Relaxed surfaces of MgZn4Te5 (P3m1)

Miller indices refer to the conventional cell with roughly a = 4.4 Å, c = 36.4 Å. A slab's termination, or an adsorbate's site, needn't be the most stable one. Unless it was free, the lattice is the bulk crystal's, which may come from another functional.

A (11-20) slab (10 Mg, 50 Te and 40 Zn atoms), relaxed in r2SCAN+rVV10:
100
Lattice="7.517 0 0 0 35.8685 0 0 0 22.9999" pbc="T T F"
Te 2.682 6.276 6.751
Te 2.704 34.791 6.752
Te 7.398 2.823 6.988
Te 7.373 10.168 7.01
Te 2.582 13.646 7.073
Te 7.412 17.17 7.078
Te 2.586 20.705 7.08
Te 7.43 24.25 7.079
Te 2.613 27.775 7.071
Te 7.448 31.304 7.059
Mg 0.431 0.2 7.46
Mg 0.4 7.538 7.472
Zn 2.096 3.95 7.658
Zn 2.139 32.467 7.682
Zn 2.062 11.236 7.766
Zn 0.384 14.754 7.785
Zn 2.087 18.291 7.787
Zn 0.399 21.834 7.788
Zn 2.108 25.367 7.786
Zn 0.423 28.896 7.777
Mg 3.714 7.182 9.148
Mg 3.729 35.753 9.134
Te 6.292 6.216 9.228
Te 6.309 34.783 9.229
Te 3.728 2.717 9.308
Zn 6.286 3.542 9.252
Te 3.741 10.007 9.337
Zn 6.278 10.893 9.281
Zn 3.686 14.445 9.307
Zn 6.309 17.986 9.306
Zn 3.694 21.525 9.305
Zn 6.324 25.073 9.304
Zn 3.708 28.621 9.294
Te 3.784 31.29 9.343
Zn 6.327 32.115 9.278
Te 6.21 13.563 9.361
Te 3.782 17.109 9.365
Te 6.221 20.65 9.364
Te 3.799 24.189 9.366
Te 6.236 27.738 9.363
Te 7.473 2.722 11.5
Zn 2.486 3.571 11.5
Te 2.551 6.229 11.5
Mg 7.484 7.214 11.5
Te 7.477 10.022 11.5
Zn 2.482 10.888 11.5
Te 2.481 13.553 11.5
Zn 7.487 14.438 11.5
Te 7.514 17.101 11.5
Zn 2.505 17.99 11.5
Te 2.486 20.65 11.5
Zn 7.496 21.536 11.5
Te 0.014 24.197 11.5
Zn 2.524 25.081 11.5
Te 2.509 27.744 11.5
Zn 7.514 28.621 11.5
Te 0.009 31.283 11.5
Zn 2.524 32.162 11.5
Te 2.573 34.819 11.5
Mg 7.501 35.787 11.5
Te 6.21 13.563 13.639
Te 3.782 17.109 13.635
Te 6.221 20.65 13.636
Te 3.799 24.189 13.634
Te 6.236 27.738 13.637
Te 3.728 2.717 13.692
Zn 6.286 3.542 13.748
Te 3.741 10.007 13.662
Zn 6.278 10.893 13.718
Zn 3.686 14.445 13.693
Zn 6.309 17.986 13.694
Zn 3.694 21.525 13.695
Zn 6.324 25.073 13.696
Zn 3.708 28.621 13.706
Te 3.784 31.29 13.657
Zn 6.327 32.115 13.722
Te 6.292 6.216 13.772
Te 6.309 34.783 13.771
Mg 3.714 7.182 13.852
Mg 3.729 35.753 13.866
Zn 2.062 11.236 15.234
Zn 0.384 14.754 15.215
Zn 2.087 18.291 15.212
Zn 0.399 21.834 15.212
Zn 2.108 25.367 15.214
Zn 0.423 28.896 15.222
Zn 2.096 3.95 15.341
Zn 2.139 32.467 15.318
Mg 0.431 0.2 15.539
Mg 0.4 7.538 15.528
Te 2.582 13.646 15.927
Te 7.412 17.17 15.922
Te 2.586 20.705 15.92
Te 7.43 24.25 15.921
Te 2.613 27.775 15.929
Te 7.448 31.304 15.941
Te 7.398 2.823 16.012
Te 7.373 10.168 15.99
Te 2.682 6.276 16.248
Te 2.704 34.791 16.247

A (10-10) slab (6 Mg, 30 Te and 24 Zn atoms), relaxed in r2SCAN+rVV10 with the first 20 atoms held:
60
Lattice="4.3399 0 0 0 35.8685 0 0 0 23.0898" pbc="T T F"
Te 2.17 2.782 10.918
Mg 2.17 7.375 10.918
Te 2.17 10.164 10.918
Zn 2.17 14.566 10.918
Te 2.17 17.208 10.918
Zn 2.17 21.599 10.918
Te 2.17 24.241 10.918
Zn 2.17 28.633 10.918
Te 2.17 31.275 10.918
Mg 2.17 35.86 10.918
Zn 0 3.668 12.171
Te 0 6.304 12.171
Zn 0 11.05 12.171
Te 0 13.692 12.171
Zn 0 18.08 12.171
Te 0 20.724 12.171
Zn 0 25.114 12.171
Te 0 27.758 12.171
Zn 0 32.145 12.171
Te 0 34.786 12.171
Te 0 3.021 6.986
Te 0 10.399 6.976
Te 0 17.352 7.031
Te 0 24.388 7.032
Te 0 31.429 7.041
Mg 0 0.429 7.627
Mg 0 7.806 7.619
Zn 0 14.973 7.846
Zn 0 22.009 7.842
Zn 0 29.049 7.846
Te 2.17 6.346 8.319
Te 2.17 34.825 8.308
Zn 2.17 3.591 8.362
Zn 2.17 10.937 8.362
Te 2.17 13.67 8.435
Zn 2.17 17.978 8.38
Te 2.17 20.702 8.427
Zn 2.17 25.017 8.383
Te 2.17 27.739 8.424
Zn 2.17 32.081 8.382
Te 0 2.754 14.671
Te 0 10.061 14.656
Zn 0 14.438 14.712
Te 0 17.165 14.666
Zn 0 21.504 14.706
Te 0 24.231 14.669
Zn 0 28.588 14.698
Te 0 31.321 14.681
Mg 0 7.165 14.842
Mg 0 35.718 14.828
Zn 2.17 11.386 15.247
Zn 2.17 25.553 15.238
Zn 2.17 4.08 15.32
Zn 2.17 18.477 15.252
Zn 2.17 32.646 15.312
Te 2.17 13.771 16.046
Te 2.17 27.936 16.039
Te 2.17 20.861 16.05
Te 2.17 6.382 16.33
Te 2.17 34.949 16.322

A (01-11) slab (6 Mg, 30 Te and 24 Zn atoms), relaxed in r2SCAN+rVV10 with the first 24 atoms held:
60
Lattice="4.3399 0 0 -2.17 36.0649 0 0 0 26.3969" pbc="T T F"
Zn 0 11.512 10.992
Te 0 31.888 11.376
Te 0 6.792 11.486
Zn 0 29.26 11.651
Zn 0 4.17 11.761
Te 0 24.893 12.109
Te 2.17 35.51 12.256
Zn 0 22.265 12.384
Zn 2.17 32.884 12.531
Te 0 17.898 12.842
Te 2.17 28.52 12.988
Zn 0 15.27 13.117
Zn 2.17 25.891 13.264
Te 0 10.892 13.576
Te 2.17 21.525 13.721
Mg 0 8.118 13.867
Zn 2.17 18.896 13.997
Te 0 3.551 14.345
Te 2.17 14.531 14.454
Mg 0 0.775 14.636
Zn 2.17 11.904 14.73
Te 2.17 32.28 15.114
Te 2.17 7.184 15.224
Zn 2.17 29.652 15.389
Te 2.17 31.918 7.58
Te 2.17 24.724 8.248
Te 0 35.585 8.341
Zn 2.17 29.588 8.595
Zn 0 32.729 8.826
Mg 0 1.175 8.929
Te 2.17 17.698 8.954
Te 0 28.25 9.199
Zn 2.17 22.431 9.293
Zn 0 25.501 9.519
Te 2.17 10.722 9.688
Zn 2.17 15.416 9.997
Te 0 21.164 9.977
Zn 0 18.448 10.247
Te 2.17 3.109 10.325
Mg 2.17 8.226 10.623
Te 0 14.181 10.709
Mg 2.17 0.376 11.019
Zn 0 33.7 15.546
Zn 2.17 4.551 15.552
Te 2.17 25.274 15.838
Te 2.17 0.05 16.185
Zn 2.17 22.568 16.164
Zn 0 26.65 16.259
Te 2.17 18.245 16.568
Te 0 29.103 16.787
Zn 2.17 15.531 16.915
Zn 0 19.612 17.01
Te 2.17 11.178 17.286
Te 0 22.066 17.563
Zn 0 12.549 17.736
Mg 2.17 8.277 17.824
Te 2.17 3.909 18.051
Te 0 15.01 18.298
Zn 0 5.33 18.479
Te 0 7.724 19.359

A (11-21) slab (10 Mg, 50 Te and 40 Zn atoms), relaxed in r2SCAN+rVV10 with the first 38 atoms held:
100
Lattice="7.517 0 0 3.7585 35.9341 0 0 0 24.9904" pbc="T T F"
Zn 2.506 10.768 10.483
Te 2.506 13.405 10.643
Zn 7.517 14.277 10.695
Te 7.517 16.915 10.855
Zn 2.506 17.785 10.908
Te 2.506 20.424 11.067
Zn 7.517 21.297 11.12
Te 7.517 23.935 11.28
Zn 10.023 24.806 11.332
Te 10.023 27.445 11.492
Zn 7.517 28.318 11.545
Te 7.517 30.956 11.704
Zn 10.023 31.825 11.757
Te 10.023 34.46 11.916
Mg 7.517 35.532 11.981
Te 3.758 2.384 12.15
Zn 6.264 3.268 12.203
Te 6.264 5.899 12.362
Mg 3.758 6.968 12.427
Te 3.758 9.753 12.596
Zn 6.264 10.637 12.649
Te 6.264 13.274 12.809
Zn 3.758 14.146 12.861
Te 3.758 16.783 13.021
Zn 6.264 17.654 13.074
Te 6.264 20.293 13.233
Zn 3.758 21.166 13.286
Te 3.758 23.804 13.446
Zn 6.264 24.675 13.498
Te 6.264 27.314 13.658
Zn 3.758 28.187 13.711
Te 3.758 30.825 13.87
Zn 6.264 31.694 13.923
Te 6.264 34.329 14.082
Mg 3.758 35.401 14.147
Te 7.517 2.253 14.316
Zn 2.506 3.137 14.369
Te 2.506 5.768 14.528
Te 10.112 27.525 7.104
Te 10.194 34.808 7.19
Te 7.422 31.284 7.293
Te 3.656 2.763 7.665
Te 6.435 6.239 7.657
Zn 8.13 28.853 7.753
Mg 4.154 0.088 7.966
Zn 9.624 32.418 7.976
Te 3.621 10.128 8.176
Zn 5.868 3.843 8.412
Mg 4.147 7.454 8.438
Te 6.403 13.587 8.416
Te 3.625 17.112 8.622
Te 6.418 20.615 8.832
Zn 5.833 11.144 8.959
Te 3.628 24.118 9.044
Zn 4.209 14.674 9.137
Zn 3.634 28.455 9.212
Zn 5.82 18.193 9.347
Te 6.23 27.696 9.341
Zn 6.296 31.947 9.543
Zn 4.241 21.72 9.593
Te 3.754 31.132 9.557
Mg 11.214 35.585 9.632
Zn 5.854 25.193 9.695
Te 6.288 34.639 9.674
Te 7.504 2.506 9.978
Zn 2.545 3.341 9.963
Te 2.538 6.031 10.126
Mg 7.481 6.999 10.094
Te 7.517 9.831 10.458
Mg 7.449 6.721 14.744
Te 7.517 9.563 14.738
Zn 2.542 10.425 14.865
Te 2.475 13.11 14.935
Zn 7.461 13.957 15.071
Te 7.54 16.634 15.158
Zn 2.563 17.44 15.28
Te 2.463 20.108 15.35
Zn 7.99 28.41 15.274
Zn 7.476 20.967 15.454
Te 7.706 23.654 15.476
Zn 9.636 31.989 15.549
Zn 2.679 24.81 15.646
Mg 7.908 35.55 15.907
Zn 5.846 3.361 16.018
Te 10.212 27.349 16.001
Te 7.437 30.768 16.1
Mg 4.12 6.92 16.419
Zn 5.835 10.651 16.396
Te 10.221 34.293 16.503
Te 3.621 2.215 16.577
Zn 4.163 14.169 16.599
Zn 5.851 17.705 16.804
Zn 5.787 23.829 17.004
Te 6.415 5.642 17.065
Te 3.631 9.537 17.077
Zn 4.056 21.169 17.054
Te 6.356 13.021 17.247
Te 3.669 16.544 17.468
Te 6.318 20.109 17.652
Te 3.534 23.58 17.925

A (10-10) slab (10 Mg, 50 Te and 40 Zn atoms), relaxed in r2SCAN+rVV10 with the first 40 atoms held:
100
Lattice="4.3399 0 0 0 35.8685 0 0 0 30.6068" pbc="T T F"
Zn 0 3.668 12.171
Te 0 6.304 12.171
Zn 0 11.05 12.171
Te 0 13.692 12.171
Zn 0 18.08 12.171
Te 0 20.724 12.171
Zn 0 25.114 12.171
Te 0 27.758 12.171
Zn 0 32.145 12.171
Te 0 34.786 12.171
Te 0 2.782 14.677
Mg 0 7.375 14.677
Te 0 10.164 14.677
Zn 0 14.566 14.677
Te 0 17.208 14.677
Zn 0 21.599 14.677
Te 0 24.241 14.677
Zn 0 28.633 14.677
Te 0 31.275 14.677
Mg 0 35.86 14.677
Zn 2.17 3.668 15.93
Te 2.17 6.304 15.93
Zn 2.17 11.05 15.93
Te 2.17 13.692 15.93
Zn 2.17 18.08 15.93
Te 2.17 20.724 15.93
Zn 2.17 25.114 15.93
Te 2.17 27.758 15.93
Zn 2.17 32.145 15.93
Te 2.17 34.786 15.93
Te 2.17 2.782 18.435
Mg 2.17 7.375 18.435
Te 2.17 10.164 18.435
Zn 2.17 14.566 18.435
Te 2.17 17.208 18.435
Zn 2.17 21.599 18.435
Te 2.17 24.241 18.435
Zn 2.17 28.633 18.435
Te 2.17 31.275 18.435
Mg 2.17 35.86 18.435
Te 0 3.015 6.966
Te 0 10.429 6.991
Te 0 31.404 7.038
Te 0 17.359 7.063
Te 0 24.39 7.061
Mg 0 0.424 7.594
Mg 0 7.831 7.599
Zn 0 14.98 7.88
Zn 0 22.011 7.875
Zn 0 29.034 7.874
Zn 2.17 3.587 8.342
Te 2.17 6.346 8.253
Te 2.17 34.811 8.258
Zn 2.17 10.949 8.387
Zn 2.17 17.987 8.41
Zn 2.17 25.017 8.41
Zn 2.17 32.067 8.369
Te 2.17 13.684 8.479
Te 2.17 20.711 8.473
Te 2.17 27.74 8.475
Te 2.17 2.788 10.896
Mg 2.17 7.338 10.854
Te 2.17 10.144 10.93
Te 2.17 24.25 10.948
Te 2.17 31.306 10.922
Mg 2.17 35.837 10.861
Zn 2.17 14.585 10.969
Te 2.17 17.219 10.95
Zn 2.17 21.616 10.972
Zn 2.17 28.664 10.971
Zn 0 18.099 19.643
Zn 0 25.15 19.638
Zn 0 32.222 19.637
Zn 0 3.703 19.656
Zn 0 11.043 19.656
Te 0 13.681 19.66
Te 0 20.734 19.66
Te 0 27.788 19.668
Te 0 6.343 19.802
Te 0 34.863 19.807
Te 0 17.179 22.141
Te 0 24.251 22.141
Te 0 2.781 22.172
Te 0 10.076 22.157
Zn 0 14.45 22.197
Zn 0 21.525 22.195
Zn 0 28.626 22.199
Te 0 31.351 22.151
Mg 0 7.181 22.467
Mg 0 35.754 22.467
Zn 2.17 11.404 22.745
Zn 2.17 18.491 22.732
Zn 2.17 25.572 22.719
Zn 2.17 32.66 22.833
Zn 2.17 4.097 22.857
Te 2.17 13.792 23.533
Te 2.17 20.874 23.534
Te 2.17 27.952 23.528
Te 2.17 6.374 23.938
Te 2.17 34.928 23.929

A (11-20) slab (16 Mg, 80 Te and 64 Zn atoms), relaxed in r2SCAN+rVV10 with the first 40 atoms held:
160
Lattice="7.517 0 0 0 35.8685 0 0 0 29.5097" pbc="T T F"
Te 3.758 2.782 13.67
Zn 6.264 3.668 13.67
Te 6.264 6.304 13.67
Mg 3.758 7.375 13.67
Te 3.758 10.164 13.67
Zn 6.264 11.05 13.67
Te 6.264 13.692 13.67
Zn 3.758 14.566 13.67
Te 3.758 17.208 13.67
Zn 6.264 18.08 13.67
Te 6.264 20.724 13.67
Zn 3.758 21.599 13.67
Te 3.758 24.241 13.67
Zn 6.264 25.114 13.67
Te 6.264 27.758 13.67
Zn 3.758 28.633 13.67
Te 3.758 31.275 13.67
Zn 6.264 32.145 13.67
Te 6.264 34.786 13.67
Mg 3.758 35.86 13.67
Te 0 2.782 15.84
Zn 2.506 3.668 15.84
Te 2.506 6.304 15.84
Mg 0 7.375 15.84
Te 0 10.164 15.84
Zn 2.506 11.05 15.84
Te 2.506 13.692 15.84
Zn 0 14.566 15.84
Te 0 17.208 15.84
Zn 2.506 18.08 15.84
Te 2.506 20.724 15.84
Zn 0 21.599 15.84
Te 0 24.241 15.84
Zn 2.506 25.114 15.84
Te 2.506 27.758 15.84
Zn 0 28.633 15.84
Te 0 31.275 15.84
Zn 2.506 32.145 15.84
Te 2.506 34.786 15.84
Mg 0 35.86 15.84
Te 2.704 6.343 6.681
Te 2.715 34.82 6.685
Te 7.441 2.879 6.98
Te 7.406 10.254 7.021
Te 2.605 13.736 7.094
Te 7.424 17.246 7.102
Te 2.598 20.776 7.102
Te 7.431 24.31 7.103
Te 2.618 27.825 7.09
Te 7.459 31.347 7.073
Mg 0.457 0.243 7.423
Mg 0.432 7.61 7.431
Zn 2.135 4.027 7.638
Zn 2.153 32.517 7.682
Zn 2.092 11.323 7.783
Zn 0.403 14.833 7.813
Zn 2.099 18.365 7.816
Zn 0.408 21.899 7.817
Zn 2.111 25.421 7.815
Zn 0.429 28.944 7.806
Mg 3.749 35.818 9.047
Mg 3.748 7.27 9.063
Zn 6.315 3.613 9.232
Te 6.319 6.293 9.183
Te 6.322 34.842 9.191
Te 3.756 2.786 9.297
Zn 6.301 10.978 9.288
Zn 3.715 14.535 9.323
Zn 6.315 18.065 9.325
Zn 3.711 21.593 9.324
Zn 6.318 25.132 9.324
Zn 3.72 28.676 9.305
Zn 6.329 32.173 9.281
Te 3.765 10.094 9.36
Te 6.235 13.648 9.4
Te 3.79 17.194 9.406
Te 6.236 20.723 9.405
Te 3.796 24.251 9.408
Te 6.243 27.792 9.401
Te 3.789 31.342 9.361
Te 2.567 6.315 11.395
Te 2.563 34.859 11.383
Te 7.506 2.794 11.483
Zn 2.509 3.665 11.496
Mg 0.002 7.314 11.451
Te 7.503 10.121 11.508
Zn 2.489 11.008 11.516
Te 2.507 13.659 11.52
Zn 0.011 14.545 11.529
Te 0.005 17.193 11.523
Zn 2.498 18.081 11.538
Te 2.501 20.725 11.522
Zn 0.006 21.61 11.54
Te 0.01 24.254 11.521
Zn 2.506 25.141 11.54
Te 2.507 27.788 11.507
Zn 0.008 28.673 11.545
Te 0.014 31.324 11.504
Zn 2.521 32.211 11.526
Mg 7.513 35.854 11.468
Te 3.747 2.794 18.026
Zn 6.267 3.665 18.014
Te 3.745 10.121 18.002
Zn 6.248 11.008 17.994
Te 6.265 13.659 17.99
Zn 3.769 14.545 17.981
Te 3.763 17.193 17.987
Zn 6.256 18.081 17.972
Te 6.259 20.725 17.988
Zn 3.764 21.61 17.969
Te 3.768 24.254 17.989
Zn 6.264 25.141 17.969
Te 6.266 27.788 18.002
Zn 3.767 28.673 17.965
Te 3.772 31.324 18.006
Zn 6.28 32.211 17.984
Mg 3.754 35.854 18.042
Te 6.326 6.315 18.115
Mg 3.761 7.314 18.059
Te 6.321 34.859 18.127
Te 0.006 10.094 20.149
Te 2.477 13.648 20.11
Te 0.031 17.194 20.103
Te 2.478 20.723 20.105
Te 0.037 24.251 20.102
Te 2.485 27.792 20.109
Te 0.03 31.342 20.149
Te 7.515 2.786 20.212
Zn 2.542 10.978 20.222
Zn 7.474 14.535 20.187
Zn 2.556 18.065 20.185
Zn 7.47 21.593 20.186
Zn 2.559 25.132 20.186
Zn 7.478 28.676 20.204
Zn 2.571 32.173 20.228
Zn 2.556 3.613 20.277
Te 2.56 6.293 20.326
Te 2.563 34.842 20.319
Mg 7.506 7.27 20.446
Mg 7.508 35.818 20.463
Zn 5.851 11.323 21.726
Zn 4.162 14.833 21.697
Zn 5.857 18.365 21.694
Zn 4.167 21.899 21.693
Zn 5.869 25.421 21.695
Zn 4.187 28.944 21.704
Zn 5.912 32.517 21.828
Zn 5.894 4.027 21.872
Mg 4.216 0.243 22.086
Mg 4.19 7.61 22.079
Te 6.364 13.736 22.415
Te 3.665 17.246 22.407
Te 6.356 20.776 22.407
Te 3.673 24.31 22.407
Te 6.376 27.825 22.42
Te 3.7 31.347 22.437
Te 3.683 2.879 22.53
Te 3.648 10.254 22.489
Te 6.462 6.343 22.829
Te 6.474 34.82 22.825
